Relaxed crystal structures

Ca2YOF5 (P3m1), relaxed in r2SCAN:
{"group": "P3m1", "cell": {"a": 3.806, "c": 9.502}, "sites": [["Y", "1a", 0, 0, 0], ["Ca", "1b", "1/3", "2/3", 0.3169], ["Ca", "1c", "2/3", "1/3", 0.6521], ["O", "1b", "1/3", "2/3", 0.0648], ["F", "1a", 0, 0, 0.2429], ["F", "1c", "2/3", "1/3", 0.4058], ["F", "1b", "1/3", "2/3", 0.5729], ["F", "1a", 0, 0, 0.7462], ["F", "1c", "2/3", "1/3", 0.8966]]}

Ca2YH2F5 (P3m1), relaxed in r2SCAN:
{"group": "P3m1", "cell": {"a": 3.759, "c": 9.798}, "sites": [["Y", "1a", 0, 0, 0], ["Ca", "1b", "1/3", "2/3", 0.3205], ["Ca", "1c", "2/3", "1/3", 0.6497], ["H", "1b", "1/3", "2/3", 0.0302], ["H", "1c", "2/3", "1/3", 0.1125], ["F", "1a", 0, 0, 0.2401], ["F", "1c", "2/3", "1/3", 0.4084], ["F", "1b", "1/3", "2/3", 0.5667], ["F", "1a", 0, 0, 0.7427], ["F", "1c", "2/3", "1/3", 0.8829]]}

Ca2YOF5 (Imm2), relaxed in r2SCAN:
{"group": "Imm2", "cell": {"a": 3.787, "b": 11.605, "c": 5.458}, "sites": [["Y", "2a", 0, 0, 0.01], ["Ca", "4d", 0, 0.3403, 0.9749], ["O", "2b", 0, 0.5, 0.7205], ["F", "2b", 0, 0.5, 0.2331], ["F", "4d", 0, 0.1742, 0.23], ["F", "4d", 0, 0.1582, 0.743]]}

Ca2LaHF6 (I4/mmm), relaxed in r2SCAN:
{"group": "I4/mmm", "cell": {"a": 3.835, "c": 17.521}, "sites": [["Ca", "4e", 0, 0, 0.3279], ["La", "2a", 0, 0, 0], ["H", "2b", 0, 0, 0.5], ["F", "4d", 0, 0.5, 0.25], ["F", "8g", 0, 0.5, 0.0961]]}

Ca2LaH2F5 (Imm2), relaxed in r2SCAN:
{"group": "Imm2", "cell": {"a": 3.811, "b": 3.848, "c": 17.379}, "sites": [["La", "2a", 0, 0, 0], ["H", "2a", 0, 0, 0.505], ["Ca", "2a", 0, 0, 0.3261], ["Ca", "2a", 0, 0, 0.6688], ["H", "2b", 0, 0.5, 0.0893], ["F", "2b", 0, 0.5, 0.9036], ["F", "2b", 0, 0.5, 0.403], ["F", "2b", 0, 0.5, 0.5972], ["F", "2b", 0, 0.5, 0.2465], ["F", "2b", 0, 0.5, 0.7489]]}

Ca2YOF5 (Imm2), relaxed in PBEsol:
{"group": "Imm2", "cell": {"a": 3.77, "b": 11.562, "c": 5.434}, "sites": [["Y", "2a", 0, 0, 0.01], ["Ca", "4d", 0, 0.3408, 0.9743], ["O", "2b", 0, 0.5, 0.7209], ["F", "2b", 0, 0.5, 0.2334], ["F", "4d", 0, 0.1736, 0.229], ["F", "4d", 0, 0.158, 0.7423]]}

Ca2HfNF5 (Imm2), relaxed in r2SCAN:
{"group": "Imm2", "cell": {"a": 3.599, "b": 11.718, "c": 5.478}, "sites": [["Hf", "2a", 0, 0, 0.02], ["Ca", "4d", 0, 0.3429, 0.9833], ["N", "2b", 0, 0.5, 0.698], ["F", "2b", 0, 0.5, 0.219], ["F", "4d", 0, 0.18, 0.239], ["F", "4d", 0, 0.1471, 0.7804]]}

Ca2YH2F5 (Imm2), relaxed in r2SCAN:
{"group": "Imm2", "cell": {"a": 3.724, "b": 3.78, "c": 16.942}, "sites": [["Y", "2a", 0, 0, 0], ["H", "2a", 0, 0, 0.5053], ["Ca", "2a", 0, 0, 0.3282], ["Ca", "2a", 0, 0, 0.6646], ["H", "2b", 0, 0.5, 0.0845], ["F", "2b", 0, 0.5, 0.9086], ["F", "2b", 0, 0.5, 0.4093], ["F", "2b", 0, 0.5, 0.5908], ["F", "2b", 0, 0.5, 0.2474], ["F", "2b", 0, 0.5, 0.7475]]}

Ca2AcHF6 (Imm2), relaxed in r2SCAN:
{"group": "Imm2", "cell": {"a": 3.887, "b": 3.885, "c": 17.685}, "sites": [["Ac", "2a", 0, 0, 0], ["F", "2a", 0, 0, 0.5009], ["Ca", "2a", 0, 0, 0.3253], ["Ca", "2a", 0, 0, 0.6723], ["H", "2b", 0, 0.5, 0.0968], ["F", "2b", 0, 0.5, 0.9003], ["F", "2b", 0, 0.5, 0.4001], ["F", "2b", 0, 0.5, 0.5991], ["F", "2b", 0, 0.5, 0.2479], ["F", "2b", 0, 0.5, 0.7494]]}

Ca2AcHF6 (Imm2), relaxed in PBEsol:
{"group": "Imm2", "cell": {"a": 3.858, "b": 3.866, "c": 17.588}, "sites": [["Ac", "2a", 0, 0, 0], ["F", "2a", 0, 0, 0.5015], ["Ca", "2a", 0, 0, 0.3252], ["Ca", "2a", 0, 0, 0.6717], ["H", "2b", 0, 0.5, 0.0965], ["F", "2b", 0, 0.5, 0.9006], ["F", "2b", 0, 0.5, 0.4006], ["F", "2b", 0, 0.5, 0.5988], ["F", "2b", 0, 0.5, 0.2477], ["F", "2b", 0, 0.5, 0.7493]]}
